Relaxed structures from a DFT study of an adlayer of atomic Si on Ir(211)

They can include metastable forms and reference structures, such as a clean host or a free molecule. Learned potentials proposed many of the starting structures, and made any amorphous part.

A slab (Ir72Si), relaxed in rev-vdW-DF2 with the first 36 atoms held:
73
Lattice="10.5678 0 0 -2.1136 10.3543 0 0 0 25" pbc="T T F"
Ir 9.511 0.863 6
Ir 7.397 2.589 6
Ir 5.284 4.314 6
Ir 3.17 6.04 6
Ir 1.057 7.766 6
Ir -1.057 9.492 6
Ir 3.523 0 6.788
Ir 1.409 1.726 6.788
Ir -0.705 3.451 6.788
Ir 7.75 5.177 6.788
Ir 5.636 6.903 6.788
Ir 3.523 8.629 6.788
Ir 5.988 0.863 7.575
Ir 3.875 2.589 7.575
Ir 1.761 4.314 7.575
Ir -0.352 6.04 7.575
Ir 8.102 7.766 7.575
Ir 5.988 9.492 7.575
Ir 0 0 8.363
Ir 8.454 1.726 8.363
Ir 6.341 3.451 8.363
Ir 4.227 5.177 8.363
Ir 2.114 6.903 8.363
Ir 0 8.629 8.363
Ir 2.466 0.863 9.151
Ir 0.352 2.589 9.151
Ir 8.806 4.314 9.151
Ir 6.693 6.04 9.151
Ir 4.579 7.766 9.151
Ir 2.466 9.492 9.151
Ir 7.045 0 9.938
Ir 4.932 1.726 9.938
Ir 2.818 3.451 9.938
Ir 0.705 5.177 9.938
Ir -1.409 6.903 9.938
Ir 7.045 8.629 9.938
Ir 9.508 0.834 10.691
Ir 7.385 2.574 10.71
Ir 5.257 4.306 10.691
Ir 3.15 6.025 10.716
Ir 1.042 7.748 10.718
Ir -1.067 9.469 10.716
Ir 1.393 1.701 11.453
Ir 9.834 3.424 11.471
Ir 7.729 5.143 11.471
Ir 5.615 6.882 11.453
Ir 3.5 8.604 11.463
Ir 1.39 10.328 11.463
Ir 5.988 0.862 12.248
Ir 3.887 2.593 12.26
Ir 1.766 4.326 12.257
Ir -0.358 6.033 12.265
Ir 8.112 7.772 12.257
Ir 5.991 9.504 12.26
Ir 0.012 0.001 13.138
Ir 8.501 1.709 13.113
Ir 6.315 3.494 13.113
Ir 4.226 5.189 13.138
Ir 2.113 6.905 13.15
Ir 0.002 8.628 13.15
Ir 2.449 0.846 13.777
Ir 0.376 2.579 13.783
Ir 6.679 6.061 13.783
Ir 4.566 7.746 13.777
Ir 2.465 9.49 13.794
Ir 8.784 4.287 13.882
Ir 4.883 1.692 14.53
Ir 2.772 3.385 14.501
Ir 0.659 5.098 14.507
Ir 9.09 6.842 14.507
Ir 6.989 8.57 14.501
Ir 4.909 10.3 14.531
Si 7.221 2.372 15.06

A slab (Ir72Si), relaxed in rev-vdW-DF2 with the first 36 atoms held:
73
Lattice="10.5678 0 0 -2.1136 10.3543 0 0 0 25" pbc="T T F"
Ir 9.511 0.863 6
Ir 7.397 2.589 6
Ir 5.284 4.314 6
Ir 3.17 6.04 6
Ir 1.057 7.766 6
Ir -1.057 9.492 6
Ir 3.523 0 6.788
Ir 1.409 1.726 6.788
Ir -0.705 3.451 6.788
Ir 7.75 5.177 6.788
Ir 5.636 6.903 6.788
Ir 3.523 8.629 6.788
Ir 5.988 0.863 7.575
Ir 3.875 2.589 7.575
Ir 1.761 4.314 7.575
Ir -0.352 6.04 7.575
Ir 8.102 7.766 7.575
Ir 5.988 9.492 7.575
Ir 0 0 8.363
Ir 8.454 1.726 8.363
Ir 6.341 3.451 8.363
Ir 4.227 5.177 8.363
Ir 2.114 6.903 8.363
Ir 0 8.629 8.363
Ir 2.466 0.863 9.151
Ir 0.352 2.589 9.151
Ir 8.806 4.314 9.151
Ir 6.693 6.04 9.151
Ir 4.579 7.766 9.151
Ir 2.466 9.492 9.151
Ir 7.045 0 9.938
Ir 4.932 1.726 9.938
Ir 2.818 3.451 9.938
Ir 0.705 5.177 9.938
Ir -1.409 6.903 9.938
Ir 7.045 8.629 9.938
Ir 9.515 0.838 10.697
Ir 7.372 2.588 10.697
Ir 5.263 4.301 10.713
Ir 3.162 6.03 10.714
Ir 1.048 7.755 10.714
Ir -1.066 9.469 10.713
Ir 1.38 1.703 11.473
Ir 9.845 3.428 11.471
Ir 7.733 5.144 11.473
Ir 5.619 6.879 11.461
Ir 3.5 8.601 11.457
Ir 1.389 10.332 11.461
Ir 5.99 0.861 12.255
Ir 3.875 2.599 12.255
Ir 1.755 4.328 12.251
Ir -0.337 6.037 12.251
Ir 8.112 7.768 12.255
Ir 5.987 9.492 12.255
Ir 8.422 1.686 13.008
Ir 6.31 3.467 13.132
Ir -2.092 10.328 13.132
Ir 4.221 5.185 13.152
Ir 2.111 6.899 13.165
Ir 0.008 8.625 13.152
Ir 2.462 0.849 13.784
Ir 6.68 6.033 13.784
Ir 4.57 7.775 13.791
Ir 2.477 9.484 13.791
Ir 0.351 2.55 13.888
Ir 8.769 4.306 13.888
Ir 4.875 1.667 14.501
Ir 2.768 3.377 14.499
Ir 0.661 5.124 14.513
Ir 9.096 6.839 14.499
Ir 6.999 8.562 14.501
Ir 4.929 10.351 14.534
Si 8.864 2.227 15.234

A slab (Ir72Si4), relaxed in rev-vdW-DF2 with the first 36 atoms held:
76
Lattice="10.5678 0 0 -2.1136 10.3543 0 0 0 25" pbc="T T F"
Ir 9.511 0.863 6
Ir 7.397 2.589 6
Ir 5.284 4.314 6
Ir 3.17 6.04 6
Ir 1.057 7.766 6
Ir -1.057 9.492 6
Ir 3.523 0 6.788
Ir 1.409 1.726 6.788
Ir -0.705 3.451 6.788
Ir 7.75 5.177 6.788
Ir 5.636 6.903 6.788
Ir 3.523 8.629 6.788
Ir 5.988 0.863 7.575
Ir 3.875 2.589 7.575
Ir 1.761 4.314 7.575
Ir -0.352 6.04 7.575
Ir 8.102 7.766 7.575
Ir 5.988 9.492 7.575
Ir 0 0 8.363
Ir 8.454 1.726 8.363
Ir 6.341 3.451 8.363
Ir 4.227 5.177 8.363
Ir 2.114 6.903 8.363
Ir 0 8.629 8.363
Ir 2.466 0.863 9.151
Ir 0.352 2.589 9.151
Ir 8.806 4.314 9.151
Ir 6.693 6.04 9.151
Ir 4.579 7.766 9.151
Ir 2.466 9.492 9.151
Ir 7.045 0 9.938
Ir 4.932 1.726 9.938
Ir 2.818 3.451 9.938
Ir 0.705 5.177 9.938
Ir -1.409 6.903 9.938
Ir 7.045 8.629 9.938
Ir 9.499 0.847 10.701
Ir 7.381 2.571 10.664
Ir 5.274 4.302 10.703
Ir 3.156 6.021 10.664
Ir 1.043 7.751 10.701
Ir -1.072 9.473 10.672
Ir 1.386 1.707 11.483
Ir 9.847 3.424 11.484
Ir 7.729 5.166 11.499
Ir 5.63 6.88 11.499
Ir 3.499 8.607 11.484
Ir 1.395 10.328 11.483
Ir -0.361 6.036 12.242
Ir 5.986 9.482 12.242
Ir 5.988 0.861 12.271
Ir 3.875 2.589 12.251
Ir 1.76 4.313 12.271
Ir 8.106 7.771 12.289
Ir 8.439 1.76 13.076
Ir 6.384 3.444 13.086
Ir 4.211 5.218 13.086
Ir 2.15 6.894 13.076
Ir -0.02 8.666 13.086
Ir -2.073 10.342 13.086
Ir 2.497 0.901 13.82
Ir 8.85 4.33 13.813
Ir 4.586 7.812 13.813
Ir 0.319 2.544 13.919
Ir 2.429 9.45 13.919
Ir 6.619 5.949 14.037
Ir 4.917 1.69 14.54
Ir 2.786 3.43 14.54
Ir 0.709 5.139 14.538
Ir 4.893 10.351 14.538
Ir -1.36 6.878 14.605
Ir 7.011 8.672 14.605
Si 9.366 0.735 15.059
Si 5.115 4.107 15.051
Si 0.96 7.599 15.059
Si 7.408 6.916 16.109

A slab (Ir72Si4), relaxed in rev-vdW-DF2 with the first 36 atoms held:
76
Lattice="10.5678 0 0 -2.1136 10.3543 0 0 0 25" pbc="T T F"
Ir 9.511 0.863 6
Ir 7.397 2.589 6
Ir 5.284 4.314 6
Ir 3.17 6.04 6
Ir 1.057 7.766 6
Ir -1.057 9.492 6
Ir 3.523 0 6.788
Ir 1.409 1.726 6.788
Ir -0.705 3.451 6.788
Ir 7.75 5.177 6.788
Ir 5.636 6.903 6.788
Ir 3.523 8.629 6.788
Ir 5.988 0.863 7.575
Ir 3.875 2.589 7.575
Ir 1.761 4.314 7.575
Ir -0.352 6.04 7.575
Ir 8.102 7.766 7.575
Ir 5.988 9.492 7.575
Ir 0 0 8.363
Ir 8.454 1.726 8.363
Ir 6.341 3.451 8.363
Ir 4.227 5.177 8.363
Ir 2.114 6.903 8.363
Ir 0 8.629 8.363
Ir 2.466 0.863 9.151
Ir 0.352 2.589 9.151
Ir 8.806 4.314 9.151
Ir 6.693 6.04 9.151
Ir 4.579 7.766 9.151
Ir 2.466 9.492 9.151
Ir 7.045 0 9.938
Ir 4.932 1.726 9.938
Ir 2.818 3.451 9.938
Ir 0.705 5.177 9.938
Ir -1.409 6.903 9.938
Ir 7.045 8.629 9.938
Ir 9.492 0.84 10.647
Ir 3.152 6.017 10.647
Ir 7.397 2.572 10.677
Ir 5.267 4.31 10.677
Ir 1.056 7.749 10.677
Ir -1.073 9.487 10.678
Ir 1.396 1.699 11.484
Ir 9.84 3.434 11.485
Ir 7.729 5.151 11.51
Ir 5.623 6.877 11.485
Ir 3.499 8.611 11.485
Ir 1.388 10.328 11.51
Ir 5.971 0.858 12.266
Ir 3.874 2.571 12.267
Ir 1.77 4.325 12.274
Ir -0.37 6.035 12.267
Ir 8.101 7.748 12.267
Ir 5.998 9.503 12.274
Ir 10.556 0.04 13.059
Ir 8.495 1.721 13.059
Ir 6.349 3.462 13.066
Ir 4.215 5.216 13.059
Ir 2.155 6.899 13.059
Ir 0.009 8.639 13.067
Ir 0.367 2.606 13.801
Ir 4.594 7.784 13.802
Ir 2.433 0.855 13.939
Ir 8.805 4.28 13.939
Ir 6.659 6.032 13.939
Ir 2.465 9.457 13.938
Ir 2.789 3.441 14.545
Ir 0.7 5.147 14.545
Ir 7.016 8.618 14.545
Ir 4.927 10.324 14.545
Ir 4.95 1.748 14.59
Ir -1.391 6.925 14.59
Si 7.396 2.375 15.078
Si 5.074 4.27 15.078
Si 1.055 7.55 15.079
Si -1.266 9.446 15.078

A slab (Ir72Si4), relaxed in rev-vdW-DF2 with the first 36 atoms held:
76
Lattice="10.5678 0 0 -2.1136 10.3543 0 0 0 25" pbc="T T F"
Ir 9.511 0.863 6
Ir 7.397 2.589 6
Ir 5.284 4.314 6
Ir 3.17 6.04 6
Ir 1.057 7.766 6
Ir -1.057 9.492 6
Ir 3.523 0 6.788
Ir 1.409 1.726 6.788
Ir -0.705 3.451 6.788
Ir 7.75 5.177 6.788
Ir 5.636 6.903 6.788
Ir 3.523 8.629 6.788
Ir 5.988 0.863 7.575
Ir 3.875 2.589 7.575
Ir 1.761 4.314 7.575
Ir -0.352 6.04 7.575
Ir 8.102 7.766 7.575
Ir 5.988 9.492 7.575
Ir 0 0 8.363
Ir 8.454 1.726 8.363
Ir 6.341 3.451 8.363
Ir 4.227 5.177 8.363
Ir 2.114 6.903 8.363
Ir 0 8.629 8.363
Ir 2.466 0.863 9.151
Ir 0.352 2.589 9.151
Ir 8.806 4.314 9.151
Ir 6.693 6.04 9.151
Ir 4.579 7.766 9.151
Ir 2.466 9.492 9.151
Ir 7.045 0 9.938
Ir 4.932 1.726 9.938
Ir 2.818 3.451 9.938
Ir 0.705 5.177 9.938
Ir -1.409 6.903 9.938
Ir 7.045 8.629 9.938
Ir 9.512 0.838 10.67
Ir 7.387 2.575 10.66
Ir 5.259 4.311 10.67
Ir 3.148 6.028 10.659
Ir 1.049 7.756 10.7
Ir -1.064 9.468 10.659
Ir 1.388 1.707 11.487
Ir 9.844 3.425 11.505
Ir 7.728 5.153 11.505
Ir 5.622 6.879 11.487
Ir 3.502 8.61 11.489
Ir 1.395 10.33 11.489
Ir 5.979 0.851 12.279
Ir 3.88 2.592 12.26
Ir 1.753 4.32 12.273
Ir -0.364 6.025 12.257
Ir 8.109 7.758 12.273
Ir 5.991 9.498 12.26
Ir 8.468 1.731 13.029
Ir 6.343 3.466 13.029
Ir 4.197 5.225 13.051
Ir 2.148 6.908 13.104
Ir -0.002 8.664 13.104
Ir -2.061 10.335 13.051
Ir 2.505 0.9 13.817
Ir 4.608 7.811 13.817
Ir 0.33 2.521 13.941
Ir 6.632 6.005 13.941
Ir 2.456 9.479 13.892
Ir 8.784 4.286 13.957
Ir 2.785 3.439 14.54
Ir 0.672 5.122 14.542
Ir 9.112 6.861 14.542
Ir 7.04 8.594 14.54
Ir 7.092 0.042 14.597
Ir 4.963 1.78 14.597
Si 9.53 0.63 15.08
Si 7.34 2.518 15.089
Si 5.052 4.287 15.08
Si 0.876 7.545 15.062

A slab (Ir72Si4), relaxed in rev-vdW-DF2 with the first 36 atoms held:
76
Lattice="10.5678 0 0 -2.1136 10.3543 0 0 0 25" pbc="T T F"
Ir 9.511 0.863 6
Ir 7.397 2.589 6
Ir 5.284 4.314 6
Ir 3.17 6.04 6
Ir 1.057 7.766 6
Ir -1.057 9.492 6
Ir 3.523 0 6.788
Ir 1.409 1.726 6.788
Ir -0.705 3.451 6.788
Ir 7.75 5.177 6.788
Ir 5.636 6.903 6.788
Ir 3.523 8.629 6.788
Ir 5.988 0.863 7.575
Ir 3.875 2.589 7.575
Ir 1.761 4.314 7.575
Ir -0.352 6.04 7.575
Ir 8.102 7.766 7.575
Ir 5.988 9.492 7.575
Ir 0 0 8.363
Ir 8.454 1.726 8.363
Ir 6.341 3.451 8.363
Ir 4.227 5.177 8.363
Ir 2.114 6.903 8.363
Ir 0 8.629 8.363
Ir 2.466 0.863 9.151
Ir 0.352 2.589 9.151
Ir 8.806 4.314 9.151
Ir 6.693 6.04 9.151
Ir 4.579 7.766 9.151
Ir 2.466 9.492 9.151
Ir 7.045 0 9.938
Ir 4.932 1.726 9.938
Ir 2.818 3.451 9.938
Ir 0.705 5.177 9.938
Ir -1.409 6.903 9.938
Ir 7.045 8.629 9.938
Ir 9.501 0.85 10.665
Ir 7.386 2.571 10.703
Ir 5.269 4.293 10.662
Ir 3.162 6.03 10.702
Ir 1.039 7.747 10.662
Ir -1.071 9.476 10.703
Ir 1.404 1.704 11.489
Ir 9.843 3.442 11.489
Ir 7.732 5.147 11.483
Ir 5.615 6.887 11.483
Ir 3.511 8.604 11.483
Ir 1.383 10.331 11.483
Ir 5.989 0.864 12.254
Ir 3.86 2.585 12.277
Ir 1.762 4.315 12.259
Ir -0.353 6.025 12.277
Ir 8.103 7.767 12.254
Ir 5.99 9.493 12.266
Ir 10.554 0.034 13.092
Ir 8.49 1.719 13.092
Ir 6.322 3.491 13.081
Ir 4.26 5.171 13.074
Ir 2.101 6.934 13.074
Ir 0.042 8.618 13.081
Ir 0.331 2.562 13.837
Ir 6.723 6.085 13.819
Ir 2.504 9.53 13.819
Ir 2.455 0.804 13.892
Ir 8.751 4.292 13.891
Ir 4.544 7.722 13.93
Ir 4.913 1.708 14.546
Ir 9.145 6.881 14.546
Ir 7.016 8.612 14.538
Ir 4.921 10.322 14.538
Ir 2.88 3.433 14.617
Ir 0.674 5.234 14.617
Si 3.078 5.927 15.036
Si 7.242 2.406 15.06
Si -1.204 9.303 15.06
Si 0.923 3.287 15.99

A slab (Ir72Si6), relaxed in rev-vdW-DF2 with the first 36 atoms held:
78
Lattice="10.5678 0 0 -2.1136 10.3543 0 0 0 25" pbc="T T F"
Ir 9.511 0.863 6
Ir 7.397 2.589 6
Ir 5.284 4.314 6
Ir 3.17 6.04 6
Ir 1.057 7.766 6
Ir -1.057 9.492 6
Ir 3.523 0 6.788
Ir 1.409 1.726 6.788
Ir -0.705 3.451 6.788
Ir 7.75 5.177 6.788
Ir 5.636 6.903 6.788
Ir 3.523 8.629 6.788
Ir 5.988 0.863 7.575
Ir 3.875 2.589 7.575
Ir 1.761 4.314 7.575
Ir -0.352 6.04 7.575
Ir 8.102 7.766 7.575
Ir 5.988 9.492 7.575
Ir 0 0 8.363
Ir 8.454 1.726 8.363
Ir 6.341 3.451 8.363
Ir 4.227 5.177 8.363
Ir 2.114 6.903 8.363
Ir 0 8.629 8.363
Ir 2.466 0.863 9.151
Ir 0.352 2.589 9.151
Ir 8.806 4.314 9.151
Ir 6.693 6.04 9.151
Ir 4.579 7.766 9.151
Ir 2.466 9.492 9.151
Ir 7.045 0 9.938
Ir 4.932 1.726 9.938
Ir 2.818 3.451 9.938
Ir 0.705 5.177 9.938
Ir -1.409 6.903 9.938
Ir 7.045 8.629 9.938
Ir 9.5 0.85 10.701
Ir 7.383 2.571 10.669
Ir 5.273 4.301 10.701
Ir 3.156 6.022 10.669
Ir 1.046 7.753 10.701
Ir -1.071 9.474 10.669
Ir 1.391 1.716 11.498
Ir 9.857 3.432 11.498
Ir 7.732 5.167 11.498
Ir 5.63 6.883 11.498
Ir 3.505 8.618 11.498
Ir 1.403 10.335 11.498
Ir 3.862 2.574 12.232
Ir -0.365 6.025 12.232
Ir 5.976 9.476 12.232
Ir 5.989 0.863 12.289
Ir 1.762 4.315 12.289
Ir 8.102 7.766 12.289
Ir 8.435 1.762 13.072
Ir 6.38 3.44 13.072
Ir 4.207 5.214 13.072
Ir 2.153 6.891 13.072
Ir -0.02 8.665 13.072
Ir -2.074 10.343 13.072
Ir 2.486 0.888 13.81
Ir 8.826 4.339 13.81
Ir 4.599 7.79 13.81
Ir 0.275 2.495 14.068
Ir 6.616 5.946 14.068
Ir 2.389 9.398 14.068
Ir 4.913 1.748 14.602
Ir 2.843 3.438 14.602
Ir 0.686 5.199 14.602
Ir -1.384 6.889 14.602
Ir 7.027 8.65 14.602
Ir 4.956 10.341 14.602
Si 9.382 0.705 15.059
Si 5.154 4.156 15.059
Si 0.927 7.607 15.059
Si 5.301 0.021 16.146
Si 1.073 3.472 16.146
Si 7.414 6.924 16.146

A slab (Ir72Si6), relaxed in rev-vdW-DF2 with the first 36 atoms held:
78
Lattice="10.5678 0 0 -2.1136 10.3543 0 0 0 25" pbc="T T F"
Ir 9.511 0.863 6
Ir 7.397 2.589 6
Ir 5.284 4.314 6
Ir 3.17 6.04 6
Ir 1.057 7.766 6
Ir -1.057 9.492 6
Ir 3.523 0 6.788
Ir 1.409 1.726 6.788
Ir -0.705 3.451 6.788
Ir 7.75 5.177 6.788
Ir 5.636 6.903 6.788
Ir 3.523 8.629 6.788
Ir 5.988 0.863 7.575
Ir 3.875 2.589 7.575
Ir 1.761 4.314 7.575
Ir -0.352 6.04 7.575
Ir 8.102 7.766 7.575
Ir 5.988 9.492 7.575
Ir 0 0 8.363
Ir 8.454 1.726 8.363
Ir 6.341 3.451 8.363
Ir 4.227 5.177 8.363
Ir 2.114 6.903 8.363
Ir 0 8.629 8.363
Ir 2.466 0.863 9.151
Ir 0.352 2.589 9.151
Ir 8.806 4.314 9.151
Ir 6.693 6.04 9.151
Ir 4.579 7.766 9.151
Ir 2.466 9.492 9.151
Ir 7.045 0 9.938
Ir 4.932 1.726 9.938
Ir 2.818 3.451 9.938
Ir 0.705 5.177 9.938
Ir -1.409 6.903 9.938
Ir 7.045 8.629 9.938
Ir 5.274 4.302 10.647
Ir -1.072 9.473 10.649
Ir 9.518 0.843 10.669
Ir 7.392 2.575 10.653
Ir 3.158 6.032 10.653
Ir 1.036 7.768 10.669
Ir 1.396 1.711 11.493
Ir 9.847 3.425 11.511
Ir 7.737 5.161 11.519
Ir 5.623 6.887 11.519
Ir 3.5 8.607 11.511
Ir 1.397 10.338 11.493
Ir 5.986 0.848 12.275
Ir 3.88 2.595 12.26
Ir 1.747 4.309 12.275
Ir -0.369 6.021 12.26
Ir 8.103 7.767 12.294
Ir 5.973 9.471 12.26
Ir 8.477 1.721 13.031
Ir 6.361 3.458 13.026
Ir 4.23 5.198 13.026
Ir 2.104 6.924 13.031
Ir -0.021 8.676 13.053
Ir -2.063 10.343 13.053
Ir 2.502 0.907 13.819
Ir 0.356 2.548 13.937
Ir 8.81 4.269 13.933
Ir 4.534 7.76 13.933
Ir 2.425 9.487 13.937
Ir 6.625 5.956 14.029
Ir 7.059 0.036 14.592
Ir 4.965 1.76 14.602
Ir 2.845 3.491 14.602
Ir 0.737 5.198 14.592
Ir -1.362 6.882 14.615
Ir 7.015 8.67 14.615
Si 9.549 0.684 15.088
Si 7.373 2.483 15.101
Si 5.181 4.189 15.096
Si 3.071 5.995 15.101
Si 0.874 7.767 15.088
Si 7.419 6.929 16.124

A slab (Ir72Si6), relaxed in rev-vdW-DF2 with the first 36 atoms held:
78
Lattice="10.5678 0 0 -2.1136 10.3543 0 0 0 25" pbc="T T F"
Ir 9.511 0.863 6
Ir 7.397 2.589 6
Ir 5.284 4.314 6
Ir 3.17 6.04 6
Ir 1.057 7.766 6
Ir -1.057 9.492 6
Ir 3.523 0 6.788
Ir 1.409 1.726 6.788
Ir -0.705 3.451 6.788
Ir 7.75 5.177 6.788
Ir 5.636 6.903 6.788
Ir 3.523 8.629 6.788
Ir 5.988 0.863 7.575
Ir 3.875 2.589 7.575
Ir 1.761 4.314 7.575
Ir -0.352 6.04 7.575
Ir 8.102 7.766 7.575
Ir 5.988 9.492 7.575
Ir 0 0 8.363
Ir 8.454 1.726 8.363
Ir 6.341 3.451 8.363
Ir 4.227 5.177 8.363
Ir 2.114 6.903 8.363
Ir 0 8.629 8.363
Ir 2.466 0.863 9.151
Ir 0.352 2.589 9.151
Ir 8.806 4.314 9.151
Ir 6.693 6.04 9.151
Ir 4.579 7.766 9.151
Ir 2.466 9.492 9.151
Ir 7.045 0 9.938
Ir 4.932 1.726 9.938
Ir 2.818 3.451 9.938
Ir 0.705 5.177 9.938
Ir -1.409 6.903 9.938
Ir 7.045 8.629 9.938
Ir 9.515 0.839 10.671
Ir 7.388 2.576 10.658
Ir 5.261 4.313 10.671
Ir 3.15 6.024 10.661
Ir 1.048 7.754 10.698
Ir -1.068 9.468 10.661
Ir 1.397 1.714 11.499
Ir 9.851 3.426 11.521
Ir 7.728 5.16 11.521
Ir 5.628 6.889 11.499
Ir 3.503 8.61 11.491
Ir 1.395 10.331 11.491
Ir 3.871 2.587 12.249
Ir -0.381 6.004 12.242
Ir 5.988 9.487 12.249
Ir 5.978 0.85 12.279
Ir 1.754 4.318 12.292
Ir 8.107 7.759 12.292
Ir 8.467 1.728 13.028
Ir 6.341 3.464 13.028
Ir 4.195 5.226 13.058
Ir 2.145 6.897 13.077
Ir -0.011 8.657 13.077
Ir -2.059 10.332 13.058
Ir 2.513 0.877 13.814
Ir 4.584 7.814 13.814
Ir 8.779 4.28 13.927
Ir 2.445 9.465 13.921
Ir 0.301 2.474 14.06
Ir 6.592 5.966 14.06
Ir 7.066 0.046 14.598
Ir 4.973 1.754 14.598
Ir 2.849 3.427 14.615
Ir 0.68 5.199 14.604
Ir -1.382 6.883 14.604
Ir 7.016 8.653 14.615
Si 9.489 0.649 15.083
Si 7.339 2.516 15.101
Si 5.08 4.249 15.083
Si 0.951 7.635 15.062
Si 1.069 3.481 16.146
Si 7.425 6.92 16.146

A slab (Ir72Si6), relaxed in rev-vdW-DF2 with the first 36 atoms held:
78
Lattice="10.5678 0 0 -2.1136 10.3543 0 0 0 25" pbc="T T F"
Ir 9.511 0.863 6
Ir 7.397 2.589 6
Ir 5.284 4.314 6
Ir 3.17 6.04 6
Ir 1.057 7.766 6
Ir -1.057 9.492 6
Ir 3.523 0 6.788
Ir 1.409 1.726 6.788
Ir -0.705 3.451 6.788
Ir 7.75 5.177 6.788
Ir 5.636 6.903 6.788
Ir 3.523 8.629 6.788
Ir 5.988 0.863 7.575
Ir 3.875 2.589 7.575
Ir 1.761 4.314 7.575
Ir -0.352 6.04 7.575
Ir 8.102 7.766 7.575
Ir 5.988 9.492 7.575
Ir 0 0 8.363
Ir 8.454 1.726 8.363
Ir 6.341 3.451 8.363
Ir 4.227 5.177 8.363
Ir 2.114 6.903 8.363
Ir 0 8.629 8.363
Ir 2.466 0.863 9.151
Ir 0.352 2.589 9.151
Ir 8.806 4.314 9.151
Ir 6.693 6.04 9.151
Ir 4.579 7.766 9.151
Ir 2.466 9.492 9.151
Ir 7.045 0 9.938
Ir 4.932 1.726 9.938
Ir 2.818 3.451 9.938
Ir 0.705 5.177 9.938
Ir -1.409 6.903 9.938
Ir 7.045 8.629 9.938
Ir 9.513 0.842 10.67
Ir 7.388 2.574 10.665
Ir 5.261 4.312 10.668
Ir 3.149 6.027 10.661
Ir 1.054 7.758 10.698
Ir -1.065 9.47 10.654
Ir 1.397 1.71 11.494
Ir 9.858 3.433 11.517
Ir 7.731 5.159 11.501
Ir 5.622 6.883 11.487
Ir 3.51 8.62 11.504
Ir 1.4 10.339 11.498
Ir 3.871 2.581 12.246
Ir -0.366 6.015 12.246
Ir 5.981 0.853 12.292
Ir 1.757 4.319 12.292
Ir 8.108 7.759 12.272
Ir 5.984 9.497 12.254
Ir 8.467 1.737 13.032
Ir 6.344 3.461 13.017
Ir 4.198 5.218 13.042
Ir -2.064 10.341 13.047
Ir 2.15 6.892 13.088
Ir -0.012 8.661 13.078
Ir 2.504 0.891 13.807
Ir 4.621 7.801 13.815
Ir 8.767 4.305 13.937
Ir 6.638 6.008 13.949
Ir 2.403 9.408 14.012
Ir 0.3 2.479 14.059
Ir 9.105 6.882 14.546
Ir 7.056 8.585 14.544
Ir 2.851 3.45 14.609
Ir 0.66 5.202 14.61
Ir 7.149 0.041 14.681
Ir 4.97 1.821 14.672
Si 9.538 0.6 15.095
Si 7.373 2.573 15.078
Si 5.102 4.335 15.093
Si 0.873 7.596 15.053
Si 1.08 3.477 16.142
Si 3.128 10.298 16.112

A slab (Ir72Si8), relaxed in rev-vdW-DF2 with the first 36 atoms held:
80
Lattice="10.5678 0 0 -2.1136 10.3543 0 0 0 25" pbc="T T F"
Ir 9.511 0.863 6
Ir 7.397 2.589 6
Ir 5.284 4.314 6
Ir 3.17 6.04 6
Ir 1.057 7.766 6
Ir -1.057 9.492 6
Ir 3.523 0 6.788
Ir 1.409 1.726 6.788
Ir -0.705 3.451 6.788
Ir 7.75 5.177 6.788
Ir 5.636 6.903 6.788
Ir 3.523 8.629 6.788
Ir 5.988 0.863 7.575
Ir 3.875 2.589 7.575
Ir 1.761 4.314 7.575
Ir -0.352 6.04 7.575
Ir 8.102 7.766 7.575
Ir 5.988 9.492 7.575
Ir 0 0 8.363
Ir 8.454 1.726 8.363
Ir 6.341 3.451 8.363
Ir 4.227 5.177 8.363
Ir 2.114 6.903 8.363
Ir 0 8.629 8.363
Ir 2.466 0.863 9.151
Ir 0.352 2.589 9.151
Ir 8.806 4.314 9.151
Ir 6.693 6.04 9.151
Ir 4.579 7.766 9.151
Ir 2.466 9.492 9.151
Ir 7.045 0 9.938
Ir 4.932 1.726 9.938
Ir 2.818 3.451 9.938
Ir 0.705 5.177 9.938
Ir -1.409 6.903 9.938
Ir 7.045 8.629 9.938
Ir 5.274 4.302 10.644
Ir 9.517 0.846 10.668
Ir 7.39 2.571 10.659
Ir 3.155 6.029 10.659
Ir 1.039 7.768 10.668
Ir -1.073 9.472 10.65
Ir 1.404 1.714 11.494
Ir 9.857 3.436 11.516
Ir 7.738 5.163 11.511
Ir 5.625 6.888 11.511
Ir 3.509 8.619 11.516
Ir 1.399 10.346 11.494
Ir 5.984 0.85 12.293
Ir 3.874 2.586 12.251
Ir 1.75 4.307 12.293
Ir -0.368 6.016 12.255
Ir 8.1 7.763 12.296
Ir 5.969 9.471 12.255
Ir 8.469 1.728 13.025
Ir 6.357 3.456 13.022
Ir 4.229 5.194 13.022
Ir 2.113 6.917 13.025
Ir -0.025 8.67 13.05
Ir -2.067 10.338 13.05
Ir 2.5 0.904 13.804
Ir 8.801 4.282 13.911
Ir 4.55 7.753 13.911
Ir 0.309 2.486 14.031
Ir 6.626 5.957 14.041
Ir 2.374 9.428 14.031
Ir -1.393 6.886 14.617
Ir 7.027 8.641 14.617
Ir 7.12 0.044 14.674
Ir 4.964 1.796 14.684
Ir 2.881 3.496 14.683
Ir 0.734 5.259 14.674
Si 9.526 0.637 15.096
Si 7.404 2.541 15.091
Si 5.209 4.222 15.126
Si 3.123 6.036 15.091
Si 0.833 7.735 15.096
Si 1.003 3.401 16.149
Si 3.132 10.29 16.149
Si 7.412 6.919 16.162
